Relaxed surfaces of TeS2Li6 (Immm)

Miller indices refer to the conventional cell with roughly a = 4.2 Å, b = 12.7 Å, c = 6.0 Å. A slab's termination, or an adsorbate's site, needn't be the most stable one. Unless it was free, the lattice is the bulk crystal's, which may come from another functional.

A (101) slab (18 Li, 6 S and 3 Te atoms), relaxed in r2SCAN:
27
Lattice="7.256 0 0 -3.564 6.3204 0 0 0 22.969" pbc="T T F"
Li 3.899 2.1 7.357
Li -0.086 4.428 7.357
Li 3.574 6.119 7.365
Te 1.218 2.086 7.717
S 4.823 0.01 8.136
S -2.36 4.206 8.136
Li 2.489 4.261 8.822
Li 5.993 2.094 8.988
Li -1.119 6.248 8.988
Li 4.759 0.101 10.591
Li 1.143 1.956 10.614
Li -2.249 4.195 10.591
S 6.054 2.076 11.485
Te 2.444 4.184 11.485
S -1.165 6.293 11.485
Li 0.054 0.092 12.355
Li 3.694 1.947 12.378
Li -0.118 4.174 12.378
Li 6.008 2.12 13.981
Li -1.104 6.275 13.981
Li 2.399 4.108 14.147
S 3.629 2.038 14.833
S -0.007 4.162 14.833
Te 3.67 6.283 15.252
Li 1.314 2.25 15.604
Li 4.974 3.94 15.612
Li 0.989 6.268 15.612

A (031) slab (18 Li, 6 S and 3 Te atoms), relaxed in r2SCAN:
27
Lattice="4.2113 0 0 2.1057 10.9499 0 0 0 23.0168" pbc="T T F"
Li 2.106 3.396 7.282
Li 4.211 7.596 7.328
Li 4.211 0.074 7.578
Te 4.211 4.919 7.84
S 2.106 8.641 8.07
S 2.106 1.22 8.189
Li 4.211 9.825 8.846
Li 2.106 6.243 8.945
Li 4.211 2.396 9.063
Li 2.106 8.458 10.538
Li 2.106 1.451 10.654
Li 4.211 4.916 10.694
S 4.211 2.572 11.541
S 2.106 6.118 11.476
Te 4.211 9.82 11.508
Li 2.106 3.774 12.323
Li 4.211 7.239 12.362
Li 4.211 0.232 12.479
Li 2.106 6.294 13.954
Li 4.211 2.447 14.072
Li 4.211 9.815 14.171
S 4.211 7.471 14.828
S 4.211 0.049 14.947
Te 2.106 3.772 15.177
Li 2.106 8.616 15.438
Li 2.106 1.094 15.689
Li 4.211 5.294 15.734

A (051) slab (30 Li, 10 S and 5 Te atoms), relaxed in r2SCAN with the first 17 atoms held:
45
Lattice="4.2113 0 0 2.1057 16.2257 0 0 0 26.113" pbc="T T F"
Li 2.106 10.102 11.056
Te 2.106 5.181 11.405
Li 2.106 0.259 11.754
Li 4.211 6.717 12.048
S 4.211 1.601 12.205
Li 2.106 13.02 12.277
Li 2.106 2.863 12.844
S 4.211 14.283 12.916
Li 4.211 9.167 13.073
Li 2.106 15.625 13.368
Te 2.106 10.703 13.716
Li 2.106 5.782 14.065
Li 4.211 12.239 14.359
S 4.211 7.123 14.517
Li 4.211 2.317 14.589
S 2.106 3.58 15.228
Li 2.106 8.386 15.156
Li 4.211 5.454 7.178
S 2.106 6.743 7.617
Li 2.106 2.12 7.791
Li 4.211 7.866 8.179
S 4.211 3.279 8.299
Li 2.106 14.26 8.607
Li 2.106 4.646 8.774
Te 4.211 15.855 8.9
Li 4.211 11.095 9.6
Li 4.211 1.157 9.67
Li 2.106 7.48 9.921
S 2.106 12.293 9.936
S 4.211 8.815 10.499
Li 4.211 13.656 10.548
Li 4.211 3.653 10.729
Li 4.211 14.689 15.423
Li 4.211 4.976 15.769
Te 2.106 16.212 16.182
Li 2.106 11.248 16.333
Li 2.106 1.498 16.405
S 4.211 12.575 16.814
Li 4.211 7.768 16.922
Li 2.106 13.746 17.343
S 2.106 9.126 17.504
Li 2.106 4.332 17.57
Li 4.211 10.366 17.863
Te 4.211 5.517 18.531
Li 2.106 7.143 18.831

A (010) slab (36 Li, 12 S and 6 Te atoms), relaxed in r2SCAN:
54
Lattice="4.2113 0 0 0 11.9738 0 0 0 33.0561" pbc="T T F"
Te 0 5.987 6.931
Li 2.106 4.397 7.28
Li 2.106 7.578 7.278
S 2.106 3.013 9.271
Li 0 4.527 9.273
Li 0 7.448 9.271
S 2.106 8.962 9.268
Li 0 1.795 9.395
Li 0 10.18 9.393
S 0 0.001 11.124
Li 2.106 1.422 11.133
Li 2.106 10.553 11.13
Li 2.106 4.568 11.165
Li 2.106 7.407 11.162
S 0 5.987 11.28
Li 0 1.33 13.366
Te 2.106 2.974 13.391
Li 0 4.652 13.379
Li 0 7.322 13.377
Te 2.106 9 13.386
Li 0 10.645 13.363
S 0 0.001 15.496
S 0 5.986 15.509
Li 2.106 1.411 15.616
Li 2.106 4.571 15.614
Li 2.106 7.406 15.609
Li 2.106 10.56 15.611
Li 0 1.583 17.44
Li 0 4.407 17.445
Li 0 7.561 17.447
Li 0 10.396 17.442
S 2.106 8.981 17.547
S 2.106 2.993 17.56
Te 0 0.019 19.665
Li 2.106 1.663 19.69
Li 2.106 4.322 19.693
Te 0 5.967 19.67
Li 2.106 7.645 19.679
Li 2.106 10.315 19.677
S 2.106 8.98 21.776
Li 0 1.571 21.923
S 2.106 2.993 21.932
Li 0 4.414 21.926
Li 0 7.561 21.894
Li 0 10.399 21.891
Li 2.106 1.199 23.661
Li 2.106 4.787 23.663
S 0 6.005 23.788
Li 2.106 7.519 23.785
Li 2.106 10.44 23.783
S 0 11.954 23.785
Li 0 7.39 25.779
Li 0 10.571 25.776
Te 2.106 8.981 26.125

A (101) slab (30 Li, 10 S and 5 Te atoms), relaxed in r2SCAN with the first 15 atoms held:
45
Lattice="7.256 0 0 -3.564 6.3204 0 0 0 29.858" pbc="T T F"
Li 0.05 0.086 12.249
Li 3.711 1.946 12.395
Li -0.127 4.188 12.395
Li 5.964 2.194 14.019
Li -1.018 6.273 14.019
Li 2.368 4.054 14.165
S 3.651 2.047 14.929
S -0.011 4.186 14.929
Te 3.666 6.276 14.929
Li 1.272 2.178 15.693
Li 4.933 4.038 15.839
Li 1.095 6.28 15.839
Li 3.768 2.044 17.463
Li -0.07 4.286 17.463
Li 3.59 6.146 17.609
Li 3.896 2.095 7.335
Li -0.089 4.423 7.335
Li 3.57 6.111 7.343
Te 1.213 2.076 7.693
S 4.824 0.004 8.124
S -2.366 4.204 8.124
Li 2.481 4.248 8.815
Li 5.988 2.098 8.975
Li -1.113 6.246 8.975
Li 4.756 0.098 10.583
Li 1.146 1.962 10.595
Li -2.25 4.191 10.583
S 6.046 2.096 11.478
Te 2.429 4.159 11.483
S -1.144 6.296 11.478
Te 1.211 2.074 18.375
S 4.851 4.136 18.38
S 1.22 6.257 18.38
Li 5.891 2.042 19.275
Li 2.494 4.27 19.263
Li -1.115 6.134 19.275
Li 4.909 4.134 20.883
Li 1.19 6.307 20.883
Li 1.159 1.985 21.043
S 6.007 2.028 21.734
S -1.184 6.228 21.734
Te 2.428 4.157 22.165
Li 0.071 0.122 22.515
Li 3.73 1.81 22.523
Li -0.256 4.138 22.523
